Relaxed surfaces of InGaTe3 (Cc)

Miller indices refer to the conventional cell with roughly a = 7.6 Å, b = 13.2 Å, c = 7.6 Å, beta = 109.6°. A slab's termination, or an adsorbate's site, needn't be the most stable one. Unless it was free, the lattice is the bulk crystal's, which may come from another functional.

A (010) slab with NH3 added as an adsorbate (Ga4H3In4NTe12), relaxed in r2SCAN with the first 13 atoms held:
24
Lattice="7.5125 0 0 -2.6042 7.0568 0 0 0 25.1939" pbc="T T F"
Te 6.081 0.543 5.765
Te 1.084 4.565 6.029
In 6.36 3.111 6.573
Te 2.311 0.813 7.831
Ga 7.217 0.005 8.036
Ga 2.215 3.469 8.08
Te 4.697 4.384 8.437
In 3.743 0.015 10.18
Te 6.277 1.044 10.211
Te 0.869 4.246 10.24
Te 2.171 0.717 12.454
In 2.441 3.543 12.514
Te 4.975 4.572 12.483
Te 6.077 0.877 14.256
Ga 0.966 7.053 14.6
Ga 5.932 3.564 14.652
Te 1.019 4.389 14.852
In 4.948 6.811 16.396
Te 2.456 1.037 16.702
Te 4.79 4.128 16.926
H 5.269 0.414 17.938
H 6.254 1.712 18.002
N 6.241 0.694 18.069
H 6.518 0.437 19.01
